Relaxed structures from a DFT study of SiCl4 adsorbed on bare NiSi(010), in the setting Pnma, whose b is the shortest axis

They can include metastable forms and reference structures, such as a clean host or a free molecule. Learned potentials proposed many of the starting structures, and made any amorphous part.

A slab (Cl4Ni40Si41), relaxed in r2SCAN+rVV10 with the first 32 atoms held:
85
Lattice="10.1792 0 0 0 11.0949 0 0 0 28" pbc="T T F"
Si 4.181 0.468 5
Si 9.271 0.468 5
Si 1.636 2.305 5
Si 6.726 2.305 5
Ni 5.048 3.819 5
Ni 10.138 3.819 5
Ni 2.503 4.502 5
Ni 7.593 4.502 5
Si 4.181 6.016 5
Si 9.271 6.016 5
Si 1.636 7.853 5
Si 6.726 7.853 5
Ni 5.048 9.367 5
Ni 10.138 9.367 5
Ni 2.503 10.049 5
Ni 7.593 10.049 5
Ni 2.586 1.046 6.674
Ni 7.676 1.046 6.674
Ni 0.041 1.728 6.674
Ni 5.131 1.728 6.674
Si 3.453 3.242 6.674
Si 8.543 3.242 6.674
Si 0.908 5.079 6.674
Si 5.998 5.079 6.674
Ni 2.586 6.593 6.674
Ni 7.676 6.593 6.674
Ni 0.041 7.276 6.674
Ni 5.131 7.276 6.674
Si 3.453 8.79 6.674
Si 8.543 8.79 6.674
Si 0.908 10.627 6.674
Si 5.998 10.627 6.674
Si 4.178 5.828 8.179
Si 9.257 5.836 8.189
Si 1.634 8.031 8.182
Si 6.721 8.039 8.182
Si 4.164 0.563 8.385
Si 9.282 0.583 8.44
Si 1.634 2.211 8.414
Si 6.718 2.207 8.405
Ni 5.028 3.72 8.373
Ni 10.121 3.714 8.377
Ni 2.468 4.399 8.363
Ni 7.546 4.385 8.401
Ni 5.004 9.487 8.396
Ni 10.107 9.472 8.363
Ni 2.485 10.146 8.361
Ni 7.587 10.16 8.373
Ni 2.579 6.618 9.597
Ni 7.643 6.605 9.602
Ni 0.038 7.248 9.603
Ni 5.103 7.266 9.564
Si 0.886 5.155 9.907
Si 8.506 8.688 9.897
Si 5.903 5.158 9.983
Si 3.366 8.726 9.969
Ni 2.595 1.106 10.19
Ni 7.653 1.116 10.232
Ni 5.105 1.678 10.163
Si 3.491 3.342 10.203
Si 8.66 3.315 10.196
Si 1.004 10.534 10.174
Si 6.09 10.549 10.183
Ni 0.051 1.651 10.301
Si 6.646 2.845 11.484
Ni 7.604 4.95 11.47
Ni 2.44 4.979 11.523
Si 4.231 6.506 11.519
Ni 5.043 8.903 11.464
Ni 10.098 8.912 11.478
Si 4.16 11.063 11.536
Si 9.234 0 11.584
Ni 10.131 4.183 11.641
Si 9.402 6.407 11.589
Si 1.701 7.42 11.573
Si 6.84 7.431 11.586
Ni 7.549 9.653 11.625
Si 1.652 2.668 11.733
Ni 4.921 4.254 11.79
Ni 2.405 9.68 11.771
Cl 4.613 0.781 13.71
Si 2.673 1.873 13.749
Cl 1.704 10.796 13.704
Cl 4.004 3.806 13.89
Cl 1.994 2.156 15.658

A slab (Cl4Ni40Si41), relaxed in r2SCAN+rVV10 with the first 32 atoms held:
85
Lattice="10.1792 0 0 0 11.0949 0 0 0 28" pbc="T T F"
Si 4.181 0.468 5
Si 9.271 0.468 5
Si 1.636 2.305 5
Si 6.726 2.305 5
Ni 5.048 3.819 5
Ni 10.138 3.819 5
Ni 2.503 4.502 5
Ni 7.593 4.502 5
Si 4.181 6.016 5
Si 9.271 6.016 5
Si 1.636 7.853 5
Si 6.726 7.853 5
Ni 5.048 9.367 5
Ni 10.138 9.367 5
Ni 2.503 10.049 5
Ni 7.593 10.049 5
Ni 2.586 1.046 6.674
Ni 7.676 1.046 6.674
Ni 0.041 1.728 6.674
Ni 5.131 1.728 6.674
Si 3.453 3.242 6.674
Si 8.543 3.242 6.674
Si 0.908 5.079 6.674
Si 5.998 5.079 6.674
Ni 2.586 6.593 6.674
Ni 7.676 6.593 6.674
Ni 0.041 7.276 6.674
Ni 5.131 7.276 6.674
Si 3.453 8.79 6.674
Si 8.543 8.79 6.674
Si 0.908 10.627 6.674
Si 5.998 10.627 6.674
Si 4.176 5.862 8.207
Si 9.272 5.858 8.207
Si 1.639 8.005 8.206
Si 6.725 8.009 8.204
Ni 10.107 9.456 8.344
Si 4.166 0.559 8.415
Si 9.257 0.563 8.42
Si 1.615 2.21 8.417
Si 6.718 2.21 8.422
Ni 5.034 3.73 8.365
Ni 10.117 3.732 8.371
Ni 2.465 4.408 8.364
Ni 7.567 4.407 8.366
Ni 5.017 9.458 8.355
Ni 2.484 10.135 8.374
Ni 7.575 10.139 8.369
Ni 7.676 6.616 9.65
Ni 0.041 7.26 9.646
Ni 2.575 6.604 9.66
Ni 5.129 7.26 9.655
Si 5.971 5.159 9.918
Si 3.428 8.71 9.926
Si 8.527 8.726 9.925
Si 0.856 5.144 9.961
Ni 2.539 1.089 10.223
Ni 7.638 1.098 10.239
Ni 5.089 1.673 10.226
Ni 10.178 1.669 10.24
Si 3.504 3.319 10.151
Si 8.609 3.336 10.193
Si 0.925 10.539 10.163
Si 6.033 10.551 10.166
Ni 2.478 4.919 11.524
Ni 7.548 4.939 11.522
Ni 5.01 8.942 11.533
Ni 10.101 8.923 11.549
Si 4.133 0.022 11.626
Si 1.604 2.765 11.576
Si 6.673 2.753 11.603
Ni 4.976 4.179 11.61
Si 4.277 6.404 11.613
Si 9.336 6.443 11.587
Si 1.739 7.47 11.613
Si 6.814 7.478 11.597
Ni 2.426 9.698 11.604
Ni 7.521 9.697 11.613
Si 9.229 0.018 11.656
Ni 10.063 4.206 11.718
Cl 9.569 3.336 14.226
Cl 7.148 5.451 15.023
Cl 0.138 6.383 15.279
Si 9.019 4.856 15.485
Cl 9.073 4.142 17.373

A slab (Cl4Ni40Si41), relaxed in r2SCAN+rVV10 with the first 32 atoms held:
85
Lattice="10.1792 0 0 0 11.0949 0 0 0 28" pbc="T T F"
Si 4.181 0.468 5
Si 9.271 0.468 5
Si 1.636 2.305 5
Si 6.726 2.305 5
Ni 5.048 3.819 5
Ni 10.138 3.819 5
Ni 2.503 4.502 5
Ni 7.593 4.502 5
Si 4.181 6.016 5
Si 9.271 6.016 5
Si 1.636 7.853 5
Si 6.726 7.853 5
Ni 5.048 9.367 5
Ni 10.138 9.367 5
Ni 2.503 10.049 5
Ni 7.593 10.049 5
Ni 2.586 1.046 6.674
Ni 7.676 1.046 6.674
Ni 0.041 1.728 6.674
Ni 5.131 1.728 6.674
Si 3.453 3.242 6.674
Si 8.543 3.242 6.674
Si 0.908 5.079 6.674
Si 5.998 5.079 6.674
Ni 2.586 6.593 6.674
Ni 7.676 6.593 6.674
Ni 0.041 7.276 6.674
Ni 5.131 7.276 6.674
Si 3.453 8.79 6.674
Si 8.543 8.79 6.674
Si 0.908 10.627 6.674
Si 5.998 10.627 6.674
Si 4.164 5.824 8.181
Si 9.271 5.829 8.184
Si 1.632 8.033 8.176
Si 6.723 8.043 8.182
Ni 10.101 9.47 8.347
Si 4.164 0.568 8.405
Si 9.262 0.575 8.427
Si 1.625 2.187 8.429
Si 6.726 2.204 8.414
Ni 5.032 3.715 8.374
Ni 10.121 3.713 8.357
Ni 2.453 4.376 8.391
Ni 7.565 4.388 8.384
Ni 5.011 9.486 8.384
Ni 2.483 10.153 8.378
Ni 7.571 10.16 8.382
Ni 2.557 6.604 9.585
Ni 7.673 6.619 9.591
Ni 0.034 7.255 9.587
Ni 5.121 7.253 9.576
Si 5.963 5.18 9.897
Si 3.411 8.685 9.899
Si 8.517 8.713 9.902
Si 0.836 5.135 9.957
Ni 7.645 1.109 10.245
Ni 0.026 1.651 10.248
Ni 5.1 1.691 10.181
Si 3.465 3.293 10.198
Si 8.707 3.366 10.224
Si 0.965 10.54 10.173
Si 6.01 10.58 10.211
Ni 2.573 1.078 10.254
Si 6.686 2.815 11.505
Ni 2.473 4.955 11.484
Ni 7.566 4.977 11.48
Ni 4.996 8.904 11.476
Ni 10.118 8.907 11.496
Si 9.228 0.003 11.6
Ni 4.97 4.213 11.591
Si 4.255 6.444 11.558
Si 9.332 6.499 11.561
Si 1.732 7.411 11.584
Si 6.797 7.447 11.558
Ni 2.438 9.645 11.605
Ni 7.523 9.673 11.599
Si 4.133 0.047 11.716
Si 1.6 2.706 11.675
Ni 10.082 4.291 11.789
Cl 4.575 0.739 13.643
Si 1.414 2.469 13.972
Cl 9.777 3.581 14.1
Cl 0.997 0.635 14.782
Cl 2.728 3.456 15.18

A slab (Cl4Ni40Si41), relaxed in rev-vdW-DF2 with the first 32 atoms held:
85
Lattice="10.2708 0 0 0 11.1947 0 0 0 28.252" pbc="T T F"
Si 4.219 0.472 5.045
Si 9.354 0.472 5.045
Si 1.651 2.326 5.045
Si 6.787 2.326 5.045
Ni 5.093 3.853 5.045
Ni 10.229 3.853 5.045
Ni 2.526 4.543 5.045
Ni 7.661 4.543 5.045
Si 4.219 6.07 5.045
Si 9.354 6.07 5.045
Si 1.651 7.924 5.045
Si 6.787 7.924 5.045
Ni 5.093 9.451 5.045
Ni 10.229 9.451 5.045
Ni 2.526 10.139 5.045
Ni 7.661 10.139 5.045
Ni 2.609 1.055 6.734
Ni 7.745 1.055 6.734
Ni 0.041 1.744 6.734
Ni 5.177 1.744 6.734
Si 3.484 3.271 6.734
Si 8.62 3.271 6.734
Si 0.916 5.125 6.734
Si 6.052 5.125 6.734
Ni 2.609 6.652 6.734
Ni 7.745 6.652 6.734
Ni 0.041 7.341 6.734
Ni 5.177 7.341 6.734
Si 3.484 8.869 6.734
Si 8.62 8.869 6.734
Si 0.916 10.723 6.734
Si 6.052 10.723 6.734
Si 4.205 5.896 8.26
Si 9.33 5.908 8.274
Si 1.637 8.085 8.266
Si 6.775 8.096 8.266
Ni 5.072 3.763 8.439
Ni 10.207 3.757 8.447
Ni 2.491 4.441 8.431
Ni 10.198 9.553 8.43
Ni 2.503 10.228 8.431
Ni 7.653 10.243 8.439
Si 4.187 0.568 8.456
Si 9.35 0.586 8.51
Si 1.632 2.233 8.483
Si 6.764 2.229 8.477
Ni 7.614 4.43 8.465
Ni 5.05 9.574 8.468
Ni 2.603 6.68 9.712
Ni 7.712 6.671 9.724
Ni 0.038 7.308 9.722
Ni 5.148 7.329 9.67
Si 0.906 5.192 9.989
Si 3.409 8.813 10.049
Si 8.597 8.78 9.981
Si 5.974 5.193 10.063
Ni 5.149 1.7 10.243
Ni 2.613 1.115 10.265
Ni 7.721 1.124 10.313
Si 8.725 3.343 10.269
Si 3.525 3.374 10.283
Si 1.005 10.631 10.253
Si 6.149 10.643 10.261
Ni 0.044 1.668 10.379
Si 6.711 2.828 11.625
Ni 2.462 5.01 11.638
Ni 7.67 4.962 11.586
Si 4.288 6.536 11.637
Ni 5.09 8.997 11.575
Ni 10.189 9.021 11.59
Si 4.194 11.179 11.623
Si 9.322 0.037 11.719
Ni 10.221 4.196 11.726
Si 9.492 6.423 11.717
Si 1.718 7.518 11.695
Si 6.925 7.542 11.721
Ni 7.628 9.772 11.717
Si 1.656 2.683 11.81
Ni 4.977 4.27 11.873
Ni 2.431 9.783 11.861
Cl 4.64 0.806 13.84
Si 2.676 1.892 13.842
Cl 1.703 10.902 13.8
Cl 4.011 3.862 13.971
Cl 1.989 2.194 15.763

A slab (Cl4Ni40Si41), relaxed in vdW-DF2 with the first 32 atoms held:
85
Lattice="10.5823 0 0 0 11.5342 0 0 0 29.1088" pbc="T T F"
Si 4.347 0.486 5.198
Si 9.638 0.486 5.198
Si 1.701 2.396 5.198
Si 6.992 2.396 5.198
Ni 5.248 3.97 5.198
Ni 10.54 3.97 5.198
Ni 2.602 4.68 5.198
Ni 7.894 4.68 5.198
Si 4.347 6.254 5.198
Si 9.638 6.254 5.198
Si 1.701 8.164 5.198
Si 6.992 8.164 5.198
Ni 5.248 9.738 5.198
Ni 10.54 9.738 5.198
Ni 2.602 10.447 5.198
Ni 7.894 10.447 5.198
Ni 2.688 1.087 6.938
Ni 7.98 1.087 6.938
Ni 0.043 1.796 6.938
Ni 5.334 1.796 6.938
Si 3.59 3.37 6.938
Si 8.881 3.37 6.938
Si 0.944 5.28 6.938
Si 6.236 5.28 6.938
Ni 2.688 6.854 6.938
Ni 7.98 6.854 6.938
Ni 0.043 7.564 6.938
Ni 5.334 7.564 6.938
Si 3.59 9.138 6.938
Si 8.881 9.138 6.938
Si 0.944 11.048 6.938
Si 6.236 11.048 6.938
Si 6.945 2.405 8.64
Si 4.335 6.194 8.607
Si 9.595 6.235 8.629
Si 1.656 8.226 8.596
Si 6.965 8.222 8.618
Ni 10.536 9.784 8.649
Si 4.29 0.486 8.666
Si 9.637 0.489 8.693
Si 1.653 2.382 8.67
Ni 5.252 3.985 8.671
Ni 10.539 3.987 8.663
Ni 2.607 4.611 8.675
Ni 7.897 4.64 8.658
Ni 5.239 9.788 8.674
Ni 2.595 10.439 8.661
Ni 7.911 10.442 8.677
Ni 2.672 6.882 10.187
Si 0.947 5.357 10.327
Ni 7.96 6.939 10.331
Ni 5.305 7.538 10.301
Ni 0.008 7.553 10.331
Ni 7.93 1.129 10.361
Ni 5.282 1.725 10.431
Si 8.911 3.293 10.398
Si 6.273 5.361 10.352
Si 3.561 9.089 10.399
Si 8.934 9.136 10.422
Si 0.994 11.01 10.446
Si 6.265 11.061 10.408
Ni 2.642 1.124 10.468
Si 3.579 3.308 10.461
Ni 0.037 1.687 10.55
Ni 5.239 4.045 11.869
Ni 10.494 4.074 11.858
Ni 7.892 4.692 11.868
Ni 2.571 4.783 11.851
Ni 5.237 9.682 11.91
Si 4.292 0.236 12.003
Si 6.969 2.553 12.046
Si 4.377 6.21 12.013
Si 1.72 8.014 12.022
Ni 7.844 10.383 11.96
Si 9.517 0.35 12.09
Si 1.666 2.601 12.136
Si 9.625 6.21 12.066
Si 7 8.211 12.091
Ni 10.547 9.687 12.054
Ni 2.564 10.242 12.121
Cl 1.189 10.495 14.03
Si 1.992 2.537 14.52
Cl 2.409 4.536 15.08
Cl 3.624 1.429 15.242
Cl 0.267 2.044 15.587

A slab (Cl4Ni40Si41), relaxed in rev-vdW-DF2 with the first 32 atoms held:
85
Lattice="10.2708 0 0 0 11.1947 0 0 0 28.252" pbc="T T F"
Si 4.219 0.472 5.045
Si 9.354 0.472 5.045
Si 1.651 2.326 5.045
Si 6.787 2.326 5.045
Ni 5.093 3.853 5.045
Ni 10.229 3.853 5.045
Ni 2.526 4.543 5.045
Ni 7.661 4.543 5.045
Si 4.219 6.07 5.045
Si 9.354 6.07 5.045
Si 1.651 7.924 5.045
Si 6.787 7.924 5.045
Ni 5.093 9.451 5.045
Ni 10.229 9.451 5.045
Ni 2.526 10.139 5.045
Ni 7.661 10.139 5.045
Ni 2.609 1.055 6.734
Ni 7.745 1.055 6.734
Ni 0.041 1.744 6.734
Ni 5.177 1.744 6.734
Si 3.484 3.271 6.734
Si 8.62 3.271 6.734
Si 0.916 5.125 6.734
Si 6.052 5.125 6.734
Ni 2.609 6.652 6.734
Ni 7.745 6.652 6.734
Ni 0.041 7.341 6.734
Ni 5.177 7.341 6.734
Si 3.484 8.869 6.734
Si 8.62 8.869 6.734
Si 0.916 10.723 6.734
Si 6.052 10.723 6.734
Si 4.214 5.909 8.275
Si 9.327 5.906 8.269
Si 1.638 8.088 8.27
Si 6.77 8.076 8.28
Ni 5.076 3.762 8.434
Ni 10.216 3.761 8.421
Ni 2.499 4.443 8.43
Ni 5.06 9.559 8.45
Ni 10.191 9.56 8.449
Ni 2.501 10.233 8.444
Si 4.184 0.573 8.479
Si 9.318 0.561 8.465
Si 1.648 2.229 8.491
Si 6.77 2.22 8.495
Ni 7.617 4.432 8.453
Ni 7.636 10.228 8.454
Ni 2.605 6.677 9.717
Ni 7.717 6.659 9.746
Ni 0.035 7.308 9.704
Ni 5.17 7.308 9.738
Si 0.89 5.204 9.979
Si 3.467 8.796 9.993
Si 8.598 8.777 9.989
Si 5.986 5.172 10.055
Ni 0.02 1.694 10.23
Si 8.724 3.354 10.24
Ni 2.581 1.125 10.344
Ni 7.741 1.102 10.34
Ni 5.155 1.711 10.26
Si 3.569 3.378 10.261
Si 0.954 10.671 10.275
Si 6.062 10.692 10.276
Si 6.777 2.773 11.642
Ni 7.653 4.936 11.596
Ni 2.48 4.986 11.598
Ni 10.201 9.018 11.577
Ni 5.061 9.059 11.597
Si 1.593 2.773 11.672
Ni 10.181 4.25 11.725
Si 4.31 6.46 11.711
Si 9.441 6.478 11.704
Si 1.75 7.553 11.694
Si 6.885 7.588 11.707
Ni 2.47 9.789 11.697
Ni 7.609 9.816 11.67
Si 4.162 0.123 11.796
Si 9.342 0.088 11.807
Ni 5.021 4.192 11.847
Cl 9.886 0.787 13.725
Si 4.571 1.061 13.913
Cl 4.271 3.179 14.046
Cl 6.511 0.785 14.574
Cl 3.279 0.295 15.323

A slab (Cl4Ni40Si41), relaxed in vdW-DF2 with the first 32 atoms held:
85
Lattice="10.5823 0 0 0 11.5342 0 0 0 29.1088" pbc="T T F"
Si 4.347 0.486 5.198
Si 9.638 0.486 5.198
Si 1.701 2.396 5.198
Si 6.992 2.396 5.198
Ni 5.248 3.97 5.198
Ni 10.54 3.97 5.198
Ni 2.602 4.68 5.198
Ni 7.894 4.68 5.198
Si 4.347 6.254 5.198
Si 9.638 6.254 5.198
Si 1.701 8.164 5.198
Si 6.992 8.164 5.198
Ni 5.248 9.738 5.198
Ni 10.54 9.738 5.198
Ni 2.602 10.447 5.198
Ni 7.894 10.447 5.198
Ni 2.688 1.087 6.938
Ni 7.98 1.087 6.938
Ni 0.043 1.796 6.938
Ni 5.334 1.796 6.938
Si 3.59 3.37 6.938
Si 8.881 3.37 6.938
Si 0.944 5.28 6.938
Si 6.236 5.28 6.938
Ni 2.688 6.854 6.938
Ni 7.98 6.854 6.938
Ni 0.043 7.564 6.938
Ni 5.334 7.564 6.938
Si 3.59 9.138 6.938
Si 8.881 9.138 6.938
Si 0.944 11.048 6.938
Si 6.236 11.048 6.938
Si 4.317 6.194 8.61
Si 9.602 6.195 8.608
Si 1.664 8.217 8.616
Si 6.954 8.21 8.622
Si 4.31 0.501 8.66
Si 9.599 0.494 8.655
Si 1.683 2.389 8.68
Si 6.968 2.386 8.684
Ni 5.254 3.97 8.659
Ni 10.547 3.97 8.652
Ni 2.606 4.63 8.663
Ni 7.893 4.627 8.665
Ni 5.249 9.8 8.694
Ni 10.537 9.799 8.697
Ni 2.608 10.447 8.653
Ni 7.9 10.442 8.664
Si 0.943 5.34 10.341
Ni 2.653 6.888 10.284
Ni 7.938 6.878 10.297
Ni 0.007 7.505 10.284
Ni 5.297 7.503 10.291
Si 8.865 9.043 10.335
Si 3.575 9.056 10.331
Ni 0.017 1.747 10.42
Ni 5.309 1.76 10.438
Si 3.644 3.364 10.427
Si 8.929 3.35 10.417
Si 6.232 5.324 10.366
Si 0.986 11.122 10.43
Si 6.257 11.134 10.431
Ni 2.682 1.16 10.497
Ni 7.98 1.155 10.498
Ni 5.214 9.689 11.799
Ni 10.512 9.681 11.795
Ni 10.518 4.085 11.925
Ni 7.882 4.734 11.898
Ni 2.576 4.752 11.886
Ni 2.559 10.322 11.899
Ni 7.848 10.334 11.88
Si 1.672 2.623 12.014
Si 6.975 2.616 12.028
Ni 5.224 4.08 11.97
Si 1.662 8.178 12.044
Si 6.954 8.195 12.044
Si 4.305 0.306 12.107
Si 9.601 0.281 12.114
Si 4.34 6.233 12.059
Si 9.637 6.227 12.059
Cl 9.926 1.022 14.1
Si 4.524 0.876 14.413
Cl 4.265 2.906 14.928
Cl 6.388 0.306 15.179
Cl 3.044 11.344 15.445
